Relaxed point defects in TiFe (Pm-3m)

Each is one defect in a periodic cell, named by the atoms that it adds and removes. Nearby atoms may have rearranged, and its site needn't be the most stable one. Unless it was free, the lattice is the bulk crystal's, which may come from another functional.

Pb in place of one Ti atom (Fe32PbTi31), relaxed in r2SCAN:
64
Lattice="5.8757 -5.8757 -5.8757 5.8757 5.8757 -5.8757 5.8757 5.8757 5.8757" pbc="T T T"
Ti 8.801 0 -8.801
Fe 7.341 -1.465 -7.341
Fe 7.341 1.465 -7.341
Fe 10.286 1.465 -7.341
Ti 5.876 -2.936 -5.876
Ti 5.876 0 -5.876
Ti 8.814 0 -5.876
Ti 5.876 2.936 -5.876
Ti 8.826 2.925 -5.876
Ti 11.751 2.938 -5.876
Fe 4.357 -4.357 -4.357
Fe 4.41 -1.465 -4.41
Fe 7.341 -1.465 -4.41
Fe 4.41 1.465 -4.41
Fe 7.341 1.465 -4.41
Fe 10.286 1.465 -4.41
Fe 4.357 4.357 -4.357
Fe 7.394 4.357 -4.357
Fe 10.286 4.41 -4.41
Fe 13.217 4.41 -4.41
Ti 2.95 0 -2.95
Ti 8.801 0 -2.95
Ti 11.751 2.95 -2.95
Ti 2.938 -2.938 -2.938
Ti 5.876 -2.925 -2.925
Ti 5.876 0 -2.938
Ti 2.938 2.938 -2.938
Ti 5.876 2.925 -2.925
Ti 8.814 2.938 -2.938
Ti 5.876 5.876 -2.936
Ti 8.826 5.876 -2.925
Ti 11.751 5.876 -2.938
Fe 1.518 -1.518 -1.518
Fe 4.41 -1.465 -1.465
Fe 7.341 -1.465 -1.465
Fe 1.518 1.518 -1.518
Fe 4.41 1.465 -1.465
Fe 7.341 1.465 -1.465
Fe 10.233 1.518 -1.518
Fe 4.41 4.41 -1.465
Fe 7.341 4.41 -1.465
Fe 10.286 4.41 -1.465
Fe 7.341 7.341 -1.465
Fe 10.286 7.341 -1.465
Pb 0 0 0
Ti 2.94 0 0
Ti 5.876 0 0
Ti 8.811 0 0
Ti 5.876 2.938 0
Ti 2.95 2.95 0
Ti 8.801 2.95 0
Ti 5.876 5.876 0
Ti 8.814 5.876 0
Ti 8.801 8.801 0
Fe 1.518 1.518 1.518
Fe 4.41 1.465 1.465
Fe 7.341 1.465 1.465
Fe 4.41 4.41 1.465
Fe 7.341 4.41 1.465
Fe 7.341 7.341 1.465
Ti 2.938 2.938 2.938
Ti 5.876 2.925 2.925
Ti 5.876 5.876 2.936
Fe 4.357 4.357 4.357

Pb in place of one Fe atom (Fe31PbTi32), relaxed in r2SCAN:
64
Lattice="5.8757 -5.8757 -5.8757 5.8757 5.8757 -5.8757 5.8757 5.8757 5.8757" pbc="T T T"
Fe 7.345 1.469 -7.345
Fe 10.268 1.469 -7.33
Ti 5.879 0.02 -5.873
Ti 8.811 0.02 -5.873
Ti 5.879 2.918 -5.873
Ti 8.811 2.918 -5.873
Ti 11.754 2.935 -5.856
Fe 7.345 -1.443 -4.407
Fe 4.407 1.469 -4.407
Fe 7.345 1.469 -4.407
Fe 10.283 1.469 -4.407
Fe 7.345 4.381 -4.407
Fe 10.297 4.392 -4.407
Fe 13.22 4.407 -4.407
Ti 11.754 2.935 -2.957
Ti 5.796 -2.859 -2.859
Ti 5.879 0.02 -2.941
Ti 8.811 0.02 -2.941
Ti 5.879 2.918 -2.941
Ti 8.811 2.918 -2.941
Ti 5.796 5.796 -2.859
Ti 8.893 5.796 -2.859
Ti 11.771 5.879 -2.941
Ti 14.67 5.879 -2.941
Fe 4.407 -1.469 -1.469
Fe 7.345 -1.455 -1.455
Fe 4.421 1.469 -1.483
Fe 7.345 1.469 -1.469
Fe 10.268 1.469 -1.483
Fe 4.407 4.407 -1.469
Fe 7.345 4.392 -1.455
Fe 10.283 4.407 -1.469
Fe 13.22 4.421 -1.483
Fe 10.297 7.345 -1.455
Fe 7.345 7.345 -1.443
Ti 3.017 -0.079 -0.079
Ti 3.017 3.017 -0.079
Ti 11.672 3.017 -0.079
Ti 5.895 0.003 0.003
Ti 8.794 0.003 0.003
Ti 5.895 2.935 0.003
Ti 8.794 2.935 0.003
Ti 5.879 5.879 0.02
Ti 8.811 5.879 0.02
Ti 8.811 8.811 0.02
Pb 1.469 1.469 1.469
Fe 4.432 1.469 1.469
Fe 7.345 1.469 1.469
Fe 10.257 1.469 1.469
Fe 4.421 4.421 1.469
Fe 7.345 4.407 1.469
Fe 10.268 4.421 1.469
Fe 7.345 7.345 1.469
Fe 10.268 10.268 1.469
Ti 5.895 2.935 2.935
Ti 8.794 2.935 2.935
Ti 5.879 5.879 2.918
Ti 8.811 5.879 2.918
Ti 8.811 8.811 2.918
Ti 3.017 3.017 3.017
Fe 4.407 4.407 4.407
Fe 7.345 4.392 4.392
Fe 7.345 7.345 4.381
Ti 5.796 5.796 5.796
